Relaxed structures from a DFT study of these cases:
- Cu on Ga's site with added H near the interface of amorphous Al2O3 on amorphous InGaZnO4
- Cu on Ga's site near the interface of amorphous Al2O3 on amorphous InGaZnO4

They can include metastable forms and reference structures, such as a clean host or a free molecule. Learned potentials proposed many of the starting structures, and made any amorphous part.

A periodic cell (Al52CuGa19HIn20O158Zn20, charge +1), relaxed in HSE06:
271
Lattice="11 0 0 0 11 0 0 0 25.6374" pbc="T T T"
O 7.573 9.466 0.211
O 0.249 9.901 0.223
Ga 8.304 3.74 0.283
In 2.586 3.949 0.489
Zn 6.908 0.224 0.649
O 5.697 7.199 0.631
Zn 3.525 0.545 0.652
Ga 5.688 5.315 1.041
In 3.58 7.523 1.045
In 9.399 9.07 1.029
O 9.001 5.307 1.055
In 10.964 6.127 1.127
O 1.391 7.71 1.104
O 5.828 3.22 1.162
O 3.838 5.397 1.287
O 3.048 2.2 1.638
O 9.07 2.665 1.599
Zn 10.979 2.877 1.591
O 3.328 9.831 1.601
O 0.384 0.949 1.715
Zn 1.451 9.646 1.805
O 0.923 4.452 2.166
O 5.827 0.286 2.339
O 9.639 7.529 2.495
O 8.793 10.562 2.473
Ga 5.806 2.108 2.553
O 6.392 5.571 2.828
Zn 8.449 5.792 2.89
O 4.303 7.708 3.043
Ga 10.359 0.289 3.068
Ga 2.839 2.01 3.432
Zn 8.854 2.851 3.498
O 0.394 9.72 3.469
In 4.248 9.882 3.481
O 1.045 6.702 3.66
O 7.153 2.082 3.821
O 4.596 2.672 3.867
Zn 4.989 4.682 3.917
Ga 1.323 4.87 3.944
Ga 10.737 7.967 3.915
In 7.364 10.907 4.098
O 2.896 0.362 4.195
O 9.367 4.543 4.213
Zn 2.872 7.099 4.182
In 6.032 7.332 4.234
O 1.656 3.014 4.38
O 6.013 9.384 4.41
O 10.121 1.45 4.479
O 3.21 5.181 4.531
O 7.907 6.892 4.977
Zn 1.563 10.147 5.028
O 2.918 8.797 5.069
Ga 5.735 2.432 5.459
O 6.187 4.238 5.48
O 8.719 10.087 5.501
Zn 0.136 2.962 5.66
O 10.634 8.134 5.707
O 6.546 0.879 5.905
O 0.861 4.945 5.877
In 8.367 5.02 5.919
O 5.055 6.857 6.064
In 2.782 4.048 6.309
In 9.778 0.537 6.473
In 8.658 8.225 6.517
O 4.154 2.388 6.568
Zn 0.321 6.599 6.723
O 0.829 10.746 6.743
In 3.82 8.286 6.863
Zn 2.729 0.942 6.995
O 9.768 2.607 7.033
O 1.525 2.578 7.19
Zn 5.765 5.392 7.171
O 4.084 10.389 7.187
O 9.43 6.337 7.347
In 6.421 10.812 7.608
O 7.508 4.438 7.707
O 1.724 7.736 7.667
O 7.084 8.806 7.769
O 4.046 4.565 7.954
Ga 0.859 9.363 7.994
O 8.466 0.442 8.142
Ga 4.411 2.641 8.499
In 8.123 2.579 8.509
O 6.118 1.969 8.617
O 10.182 9.119 8.729
In 0.232 3.027 8.792
O 4.17 8.317 8.941
O 3.311 1.17 9.022
Zn 8.576 5.531 8.99
Ga 3.885 10.249 9.069
O 6.029 6.087 9.199
O 2.018 9.807 9.442
O 0.008 1.116 9.57
In 6.251 8.136 9.557
O 5.666 10.485 9.595
O 9.45 3.81 9.656
Ga 4.511 5.239 9.667
Zn 2.331 7.691 9.708
O 1.569 4.025 10.032
In 9.409 10.932 9.99
Zn 1.737 0.611 10.16
O 8.463 7.024 10.245
Ga 10.046 7.968 10.218
O 4.426 3.473 10.276
Zn 6.143 1.235 10.481
O 0.579 7.011 10.493
O 8.098 1.486 10.576
O 3.47 6.365 10.665
Ga 2.815 3.207 11.2
H 3.174 5.767 11.428
O 9.789 9.421 11.38
In 0.801 5.282 11.626
O 6.061 8.697 11.553
O 2.186 1.583 11.731
In 9.102 2.79 11.823
Zn 7.784 6.388 12.016
O 3.554 9.334 11.984
O 5.309 1.235 12.191
Cu 4.632 7.873 12.315
O 10.881 3.594 12.356
O 2.849 4.629 12.374
O 8.135 4.574 12.419
Zn 5.238 10.357 12.418
O 10.118 1.04 12.846
O 5.849 6.651 12.886
Ga 0.946 1.282 13.071
Ga 9.829 9.043 13.203
O 8.415 7.792 13.309
Ga 2.321 9.067 13.361
Zn 4.372 5.185 13.474
O 3.374 7.297 13.469
O 0.57 8.289 13.473
Ga 5.901 2.115 13.652
O 7.763 2.225 13.737
O 0.362 5.631 13.659
O 5.827 3.92 13.918
Ga 6.723 8.135 13.937
O 1.603 10.754 13.872
Al 7.722 4.114 14.072
O 6.251 9.948 14.099
Al 0.019 3.982 14.173
O 1.036 2.54 14.352
Al 0.583 6.983 14.688
O 9.536 9.959 14.745
In 9.277 1.075 14.831
O 9.386 3.768 14.904
O 7.471 5.602 15.103
O 3.121 9.195 15.116
O 5.306 1.419 15.301
O 4.13 5.686 15.438
Al 3.664 7.494 15.399
O 5.712 7.568 15.448
Al 1.968 10.438 15.629
Al 6.158 10.866 15.625
O 1.987 6.735 15.657
O 10.223 7.242 15.751
O 3.083 3.393 15.858
Al 5.829 5.694 15.922
Al 1.419 2.517 16.105
O 0.666 4.267 16.066
Al 2.46 5.037 16.11
Al 8.654 6.488 16.14
O 7.76 0.35 16.203
Al 9.855 8.977 16.234
O 2.256 0.988 16.312
Al 4.605 2.723 16.402
O 8.17 8.232 16.408
O 0.54 9.643 16.376
O 10.536 1.871 16.483
Al 9.783 3.542 16.717
O 5.773 4.055 16.764
O 5.54 9.754 16.844
Al 6.515 8.207 17.018
O 8.074 2.798 17.302
O 8.931 5.12 17.251
O 3.905 7.67 17.343
O 6.665 6.333 17.463
Al 7.273 4.316 17.675
O 2.756 10.177 17.729
Al 7.867 1.134 17.786
O 4.317 1.904 17.92
O 2.49 5.222 17.872
Al 4.198 9.308 17.886
Al 2.651 1.048 18.148
O 1.546 2.572 18.063
Al 1.033 9.585 18.077
Al 2.714 6.87 18.392
O 10.148 9.081 18.445
O 10.333 3.499 18.519
Al 10.885 1.769 18.635
O 1.358 7.951 18.595
O 6.484 0.515 18.685
O 9.318 0.783 18.725
Al 1.146 4.291 18.664
O 0.859 0.189 18.829
O 6.725 8.468 18.776
O 0.116 5.737 18.91
Al 9.458 5.037 19.231
Al 7.205 6.756 19.211
O 8.944 6.829 19.349
Al 10.688 7.426 19.273
O 7.468 4.725 19.387
Al 5.115 1.497 19.483
Al 9.474 10.276 19.622
O 4.55 9.339 19.663
Al 6.374 9.96 19.829
O 3.345 0.887 19.891
O 3.464 6.722 19.977
O 0.446 1.902 20.439
O 1.882 4.231 20.355
O 5.947 6.375 20.405
O 5.969 2.795 20.464
O 8.002 10.155 20.509
Al 0.963 0.186 20.709
Al 6.144 4.607 20.821
Al 4.848 7.759 20.768
O 2.064 9.756 20.848
O 5.565 0.347 20.905
O 9.769 4.698 20.953
O 0.099 7.475 21
O 10.447 10.326 21.048
Al 3.747 10.467 20.954
Al 2.946 5.46 21.086
Al 1.29 2.984 21.475
O 6.2 8.786 21.479
O 4.368 4.556 21.665
Al 6.594 1.658 21.815
Al 0.052 5.776 21.81
Al 1.657 8.167 21.768
O 3.605 8.247 22.01
Al 7.598 9.616 22.142
O 8.254 2.338 22.239
O 1.813 6.28 22.157
O 7.183 4.838 22.323
Al 8.868 4.186 22.395
O 0.973 0.458 22.519
O 2.675 2.435 22.505
O 0.439 3.97 22.63
Al 10.597 10.223 22.849
O 3.851 10.927 22.759
Al 4.13 3.335 22.92
O 7.007 0.108 23.013
O 9.062 9.067 22.983
O 5.595 2.364 23.131
O 9.786 5.928 23.089
Al 2.442 0.832 23.297
O 0.761 8.852 23.265
O 5.037 6.468 23.606
Al 4.149 7.932 23.631
Al 6.577 5.763 23.711
Al 5.348 10.85 23.718
Al 9.284 7.452 23.753
Al 8.679 1.699 23.851
O 9.977 0.514 24.164
O 9.307 3.527 24.189
O 7.586 7.165 24.182
O 5.364 9.146 24.238
Al 0.095 3.915 24.317
O 4.057 3.463 24.682
O 2.831 8.068 24.759
O 2.119 0.511 24.953
Al 5.706 2.633 25.02
Al 1.038 8.396 24.997
O 6.692 4.618 25.104
O 5.187 0.804 25.224
O 7.493 1.955 25.169
O 1.006 5.109 25.21
O 10.271 7.652 25.215
Al 6.554 8.222 25.171
O 0.559 2.55 25.319
Al 0.412 0.729 25.476

A periodic cell (Al52CuGa19HIn20O158Zn20, net moment 1 μB), relaxed in HSE06:
271
Lattice="11 0 0 0 11 0 0 0 25.6374" pbc="T T T"
O 7.582 9.463 0.231
Ga 8.311 3.746 0.308
O 0.27 9.912 0.256
In 2.595 3.95 0.481
Zn 6.907 0.224 0.641
Zn 3.558 0.533 0.651
O 5.712 7.208 0.701
Ga 5.696 5.314 1.075
O 8.981 5.321 1.097
In 10.945 6.136 1.149
In 3.572 7.505 1.083
O 1.382 7.705 1.139
In 9.405 9.068 1.066
O 5.862 3.218 1.188
O 3.843 5.385 1.306
O 3.066 2.207 1.616
O 9.078 2.678 1.631
Zn 10.988 2.89 1.628
O 3.342 9.802 1.574
O 0.4 0.963 1.745
Zn 1.465 9.631 1.848
O 0.897 4.488 2.206
O 5.822 0.285 2.321
O 8.809 10.556 2.505
Ga 5.815 2.099 2.578
O 9.652 7.529 2.554
O 6.363 5.555 2.883
Zn 8.432 5.792 2.943
Ga 10.374 0.284 3.092
O 4.233 7.69 3.108
Ga 2.831 2.007 3.405
In 4.273 9.868 3.449
Zn 8.824 2.84 3.526
O 0.413 9.719 3.522
O 1.065 6.728 3.79
O 7.138 2.036 3.878
O 4.582 2.65 3.878
Zn 4.955 4.657 3.967
Ga 1.343 4.875 3.977
Ga 10.735 7.981 3.991
O 2.902 0.33 4.081
In 7.365 10.882 4.145
O 9.251 4.531 4.283
In 5.975 7.307 4.295
O 1.646 2.99 4.359
Zn 2.875 7.132 4.373
O 6.024 9.354 4.367
O 10.096 1.436 4.501
O 3.187 5.168 4.597
O 7.835 6.884 5.064
Zn 1.629 10.222 5.051
O 2.985 8.869 5.213
Ga 5.659 2.359 5.501
O 8.717 10.04 5.515
Zn 0.086 2.907 5.633
O 6.098 4.182 5.552
O 10.579 8.086 5.794
O 6.411 0.769 5.937
O 0.801 4.844 5.885
In 8.185 4.979 5.968
O 4.981 6.867 6.13
In 2.738 3.966 6.354
In 9.743 0.494 6.506
O 4.097 2.276 6.614
In 8.588 8.217 6.616
Zn 0.203 6.466 6.705
O 0.767 10.684 6.734
O 9.688 2.556 7.041
In 3.817 8.303 7.029
O 1.438 2.465 7.162
Zn 2.689 0.898 7.312
Zn 5.569 5.388 7.319
O 9.326 6.262 7.389
O 1.689 7.586 7.612
O 4.007 10.374 7.632
In 6.216 10.788 7.731
O 7.374 4.362 7.793
O 6.946 8.792 7.831
Ga 0.737 9.19 7.847
O 3.927 4.501 7.994
O 8.336 0.383 8.124
In 8.046 2.51 8.517
Ga 4.417 2.733 8.513
O 10.026 8.984 8.572
O 6.034 1.819 8.667
In 0.174 2.962 8.758
Zn 8.486 5.455 9.016
O 4.087 8.142 9.138
O 5.874 6.091 9.202
O 3.2 1.419 9.289
O 1.806 9.677 9.323
O 10.853 1.05 9.499
O 9.408 3.754 9.646
Zn 2.199 7.373 9.568
Ga 3.753 9.96 9.574
In 6.249 8.084 9.687
O 5.653 10.282 9.901
In 9.258 10.872 9.927
O 1.615 3.815 9.982
Zn 1.511 0.388 10.116
Ga 9.922 7.863 10.086
O 8.262 7.022 10.216
O 4.558 3.426 10.34
Ga 4.645 5.266 10.26
O 0.394 6.839 10.325
Zn 6.088 1.234 10.565
O 8.051 1.473 10.604
Ga 2.889 2.754 10.881
O 3.067 6.167 10.888
O 9.674 9.343 11.242
In 1.13 5.211 11.486
O 3.312 9.791 11.489
O 2.019 1.348 11.659
In 9.178 2.806 11.75
O 5.504 5.77 11.911
Zn 7.55 6.242 11.967
Cu 4.307 7.25 12.052
O 5.844 8.417 12.063
O 5.255 1.182 12.264
O 10.9 3.708 12.311
Zn 5.071 10.261 12.33
O 8.124 4.499 12.392
O 2.972 3.837 12.547
O 10.154 1.052 12.829
Ga 2.189 9.253 12.865
Ga 9.738 8.922 13.046
Ga 0.944 1.246 13.09
O 8.287 7.734 13.207
O 0.536 8.308 13.184
H 2.495 3.365 13.263
Zn 4.504 4.777 13.338
O 3.252 7.908 13.495
O 0.871 5.584 13.558
Ga 6.004 1.961 13.704
O 7.858 2.174 13.774
Ga 6.684 8.441 13.789
O 1.674 10.699 13.894
O 5.936 3.757 14.031
Al 0.118 4.053 14.093
Al 7.775 4.06 14.061
O 6.343 10.223 14.076
O 1.206 2.606 14.253
Al 0.766 7.042 14.455
O 9.558 9.912 14.563
In 9.321 1.031 14.801
O 9.474 3.942 14.822
O 7.451 5.602 15.012
O 4.155 5.77 15.128
Al 3.673 7.604 15.261
O 5.782 7.652 15.257
O 5.383 1.452 15.415
O 10.28 7.236 15.389
O 2.026 6.862 15.633
O 3.375 9.378 15.591
Al 1.984 10.447 15.638
Al 6.279 10.944 15.687
O 3.131 3.462 15.827
Al 5.82 5.787 15.829
Al 8.738 6.473 15.923
O 0.727 4.317 15.985
Al 2.479 5.126 16.029
Al 9.925 8.935 15.998
Al 1.457 2.564 16.075
O 7.906 0.344 16.246
O 2.248 1.006 16.32
O 10.566 1.951 16.311
Al 4.648 2.8 16.422
O 8.306 8.198 16.363
O 0.532 9.66 16.38
Al 9.818 3.608 16.642
O 5.744 4.185 16.758
O 5.702 9.769 16.835
Al 6.635 8.232 17.006
O 8.083 2.887 17.196
O 8.983 5.207 17.152
O 4.034 7.602 17.268
Al 4.064 9.356 17.29
O 6.679 6.406 17.39
Al 7.303 4.437 17.589
Al 7.926 1.235 17.782
O 2.527 5.285 17.802
O 4.304 1.99 17.937
O 2.758 10.243 17.915
O 1.548 2.628 18.047
Al 1.025 9.628 18.14
Al 2.659 1.092 18.189
Al 2.807 6.927 18.36
O 10.336 3.545 18.461
O 1.408 7.961 18.537
O 6.512 0.623 18.63
Al 1.216 4.359 18.648
O 10.246 9.136 18.609
Al 10.918 1.855 18.735
O 9.353 0.885 18.754
O 6.869 8.52 18.754
O 0.856 0.27 18.863
O 0.158 5.763 18.92
Al 9.493 5.074 19.227
Al 7.262 6.809 19.189
O 7.517 4.782 19.319
Al 10.741 7.467 19.293
O 9.001 6.849 19.359
Al 5.141 1.566 19.48
O 4.62 9.366 19.691
Al 6.37 10.008 19.745
Al 9.489 10.354 19.658
O 3.356 0.977 19.929
O 3.497 6.753 19.962
O 1.943 4.268 20.344
O 5.981 6.424 20.362
O 0.477 1.971 20.487
O 6.005 2.867 20.458
O 7.988 10.22 20.49
Al 0.983 0.232 20.747
Al 4.879 7.838 20.736
Al 6.174 4.67 20.803
O 5.617 0.418 20.874
O 2.073 9.787 20.857
Al 3.778 10.492 20.885
O 9.804 4.713 20.953
O 0.147 7.505 21.017
Al 2.986 5.517 21.088
O 10.434 10.435 21.103
Al 1.354 3.046 21.497
O 6.237 8.775 21.551
O 4.405 4.615 21.678
Al 6.617 1.702 21.807
Al 0.077 5.809 21.823
Al 1.696 8.196 21.791
O 3.614 8.219 22.03
Al 7.618 9.652 22.12
O 8.282 2.371 22.246
O 1.836 6.289 22.173
O 7.211 4.884 22.317
Al 8.893 4.217 22.399
O 1.014 0.49 22.549
O 2.72 2.474 22.526
O 0.471 4.004 22.65
O 3.893 10.939 22.727
Al 4.173 3.387 22.929
Al 10.619 10.258 22.881
O 7.03 0.138 23.019
O 9.078 9.094 22.987
O 5.639 2.425 23.132
O 9.796 5.963 23.086
Al 2.498 0.851 23.298
O 0.78 8.878 23.29
Al 6.6 5.772 23.731
O 5.053 6.465 23.695
Al 4.157 7.924 23.652
Al 5.374 10.834 23.703
Al 9.286 7.483 23.762
Al 8.693 1.713 23.856
O 10.002 0.539 24.188
O 9.327 3.551 24.206
O 7.603 7.168 24.223
Al 0.113 3.921 24.334
O 5.357 9.148 24.279
O 4.085 3.486 24.695
O 2.833 8.046 24.785
O 2.15 0.527 24.955
Al 5.732 2.65 25.025
Al 1.049 8.404 25.023
O 6.707 4.618 25.121
O 5.206 0.816 25.201
O 7.517 1.967 25.183
O 1.006 5.121 25.237
O 10.273 7.669 25.234
Al 6.551 8.216 25.203
O 0.582 2.566 25.35
Al 0.446 0.739 25.499

A periodic cell (Al52CuGa19HIn20O158Zn20, charge -1), relaxed in HSE06:
271
Lattice="11 0 0 0 11 0 0 0 25.6374" pbc="T T T"
O 7.585 9.46 0.221
Ga 8.308 3.741 0.304
O 0.275 9.911 0.253
In 2.593 3.945 0.469
Zn 6.901 0.214 0.648
Zn 3.567 0.528 0.656
O 5.718 7.201 0.686
Ga 5.694 5.307 1.071
O 8.978 5.32 1.081
In 10.943 6.139 1.142
In 3.578 7.505 1.073
O 1.387 7.702 1.123
In 9.407 9.071 1.063
O 5.864 3.213 1.184
O 3.841 5.385 1.281
O 3.06 2.207 1.606
O 9.073 2.681 1.632
Zn 10.982 2.888 1.63
O 3.338 9.789 1.563
O 0.387 0.961 1.742
Zn 1.463 9.622 1.853
O 0.888 4.489 2.192
O 5.785 0.283 2.296
O 9.644 7.522 2.538
O 8.8 10.548 2.506
Ga 5.809 2.091 2.577
O 6.362 5.552 2.875
Zn 8.424 5.782 2.93
Ga 10.366 0.28 3.095
O 4.238 7.684 3.096
Ga 2.824 2.007 3.398
In 4.264 9.865 3.444
Zn 8.812 2.834 3.532
O 0.401 9.713 3.514
O 1.063 6.737 3.759
O 7.138 2.004 3.862
O 4.575 2.642 3.87
O 2.874 0.321 4.049
Zn 4.963 4.65 3.982
Ga 1.333 4.883 3.959
Ga 10.718 7.974 3.986
In 7.368 10.876 4.175
O 1.631 2.992 4.338
O 9.228 4.534 4.275
In 5.972 7.306 4.3
O 6.024 9.352 4.342
Zn 2.873 7.13 4.362
O 10.081 1.432 4.5
O 3.18 5.169 4.562
O 7.823 6.899 5.082
Zn 1.619 10.217 5.055
O 2.988 8.872 5.188
Ga 5.632 2.348 5.517
O 6.107 4.157 5.536
O 8.71 10.045 5.547
Zn 0.059 2.914 5.618
O 10.551 8.075 5.776
O 6.377 0.752 5.94
O 0.783 4.855 5.854
In 8.165 4.987 5.97
O 4.972 6.871 6.128
In 2.714 3.957 6.317
In 9.734 0.5 6.543
O 4.063 2.27 6.593
Zn 0.195 6.476 6.703
In 8.577 8.225 6.667
O 0.749 10.678 6.726
O 9.647 2.575 7.021
In 3.816 8.322 7.022
O 1.399 2.464 7.133
Zn 2.675 0.912 7.316
Zn 5.547 5.435 7.385
O 9.326 6.255 7.385
O 1.68 7.61 7.591
O 3.967 10.386 7.614
O 7.347 4.402 7.797
In 6.176 10.799 7.763
O 3.889 4.518 7.92
O 6.929 8.801 7.898
Ga 0.734 9.207 7.875
O 8.298 0.405 8.134
In 8.016 2.537 8.515
Ga 4.385 2.793 8.504
O 10.007 8.981 8.546
O 6.005 1.874 8.633
In 0.15 2.968 8.742
Zn 8.48 5.467 9.023
O 4.07 8.159 9.117
O 3.173 1.474 9.273
O 5.845 6.103 9.254
O 1.786 9.727 9.334
O 10.803 1.039 9.442
Zn 2.223 7.292 9.52
O 9.392 3.757 9.637
Ga 3.713 9.952 9.586
In 6.209 8.095 9.782
O 5.573 10.38 9.884
O 1.568 3.772 9.992
In 9.197 10.898 9.951
Zn 1.475 0.448 10.092
Ga 9.907 7.866 10.075
O 8.274 6.997 10.225
O 4.554 3.467 10.327
O 0.375 6.84 10.282
Ga 4.652 5.331 10.399
Zn 6.026 1.332 10.549
O 8.013 1.515 10.613
O 2.998 6.088 10.794
Ga 2.889 2.769 10.883
O 9.603 9.346 11.223
In 1.146 5.232 11.469
O 3.318 9.788 11.514
O 2.004 1.35 11.653
In 9.182 2.834 11.747
O 5.984 8.516 11.93
O 5.534 5.802 12
Zn 7.536 6.232 11.967
Zn 5.123 10.272 12.249
O 5.253 1.204 12.272
O 10.875 3.788 12.319
O 8.093 4.48 12.4
Cu 4.267 7.194 12.497
O 3.019 3.791 12.557
O 10.158 1.085 12.817
Ga 2.145 9.262 12.811
Ga 9.704 8.877 13.021
Ga 0.954 1.235 13.103
O 0.494 8.314 13.07
O 8.283 7.68 13.246
H 2.519 3.342 13.268
Zn 4.483 4.815 13.386
O 1.02 5.563 13.582
Ga 5.993 1.973 13.717
O 2.911 7.815 13.664
Ga 6.65 8.418 13.724
O 7.855 2.183 13.813
O 1.679 10.687 13.907
O 5.916 3.761 14.072
Al 0.146 4.09 14.091
Al 7.766 4.056 14.075
O 6.335 10.198 14.071
O 1.199 2.613 14.25
Al 0.98 7.098 14.364
O 9.579 9.906 14.529
In 9.321 1.014 14.791
O 9.496 4.009 14.821
O 7.463 5.576 15.047
O 4.142 5.782 15.219
O 10.376 7.224 15.256
O 5.826 7.645 15.271
O 5.38 1.438 15.424
Al 3.63 7.595 15.383
O 3.439 9.383 15.639
Al 2.03 10.427 15.648
Al 6.274 10.922 15.674
O 3.131 3.45 15.836
Al 8.854 6.427 15.821
O 1.993 6.843 15.787
Al 5.832 5.799 15.853
Al 9.992 8.883 15.911
O 0.727 4.295 16.022
Al 1.458 2.551 16.07
Al 2.474 5.11 16.071
O 7.902 0.342 16.234
O 2.248 0.997 16.321
O 10.564 1.947 16.299
Al 4.662 2.804 16.419
O 8.406 8.132 16.356
O 0.563 9.631 16.375
Al 9.85 3.621 16.633
O 5.756 4.183 16.779
O 5.749 9.751 16.855
Al 6.723 8.222 16.976
O 9.026 5.229 17.149
O 8.108 2.902 17.181
O 4.035 7.601 17.313
O 6.679 6.405 17.419
Al 4.119 9.353 17.381
Al 7.333 4.463 17.567
Al 7.939 1.246 17.759
O 2.549 5.242 17.848
O 4.309 1.985 17.933
O 2.765 10.241 17.923
O 1.551 2.609 18.056
Al 1.03 9.617 18.143
Al 2.666 1.087 18.184
Al 2.791 6.905 18.362
O 10.352 3.544 18.468
O 6.531 0.635 18.628
O 1.416 7.959 18.572
O 10.27 9.134 18.648
O 9.358 0.889 18.746
Al 10.925 1.849 18.733
Al 1.216 4.34 18.663
O 6.925 8.529 18.74
O 0.856 0.261 18.867
O 0.177 5.761 18.949
Al 9.506 5.073 19.229
Al 7.282 6.812 19.178
O 7.539 4.772 19.313
Al 10.747 7.468 19.312
O 9.015 6.841 19.39
Al 5.151 1.566 19.468
O 4.636 9.364 19.639
Al 6.398 10.009 19.721
Al 9.503 10.362 19.657
O 3.363 0.975 19.928
O 3.504 6.748 19.965
O 1.949 4.255 20.359
O 5.998 6.422 20.353
O 0.48 1.965 20.491
O 6.015 2.859 20.456
O 8 10.241 20.492
Al 0.993 0.228 20.745
Al 4.887 7.829 20.711
Al 6.196 4.666 20.783
O 5.618 0.407 20.863
O 2.087 9.787 20.858
Al 3.795 10.489 20.874
O 9.818 4.699 20.957
O 0.153 7.501 21.038
Al 2.998 5.507 21.085
O 10.44 10.443 21.11
Al 1.36 3.033 21.504
O 6.242 8.782 21.518
O 4.42 4.608 21.671
Al 6.623 1.693 21.798
Al 0.091 5.799 21.823
Al 1.707 8.193 21.787
O 3.633 8.229 22.013
Al 7.623 9.651 22.108
O 8.287 2.363 22.243
O 1.854 6.286 22.175
O 7.22 4.878 22.308
Al 8.899 4.208 22.395
O 2.731 2.466 22.527
O 1.023 0.489 22.551
O 0.484 3.997 22.656
O 3.902 10.934 22.723
Al 4.184 3.38 22.919
Al 10.626 10.258 22.88
O 7.035 0.133 23.012
O 9.079 9.089 22.98
O 5.647 2.414 23.126
O 9.808 5.953 23.089
Al 2.509 0.844 23.298
O 0.79 8.882 23.288
Al 4.166 7.924 23.637
Al 6.604 5.764 23.721
O 5.061 6.465 23.678
Al 5.381 10.833 23.698
Al 9.294 7.478 23.753
Al 8.694 1.706 23.853
O 10.005 0.536 24.186
O 9.328 3.543 24.202
O 7.608 7.161 24.211
Al 0.111 3.921 24.334
O 5.37 9.143 24.265
O 4.092 3.483 24.685
O 2.842 8.046 24.771
O 2.157 0.527 24.956
Al 5.735 2.645 25.021
Al 1.056 8.405 25.017
O 6.706 4.61 25.111
O 5.207 0.813 25.192
O 7.519 1.96 25.18
O 1.005 5.122 25.231
O 10.276 7.673 25.226
Al 6.559 8.209 25.192
O 0.584 2.565 25.349
Al 0.452 0.738 25.5
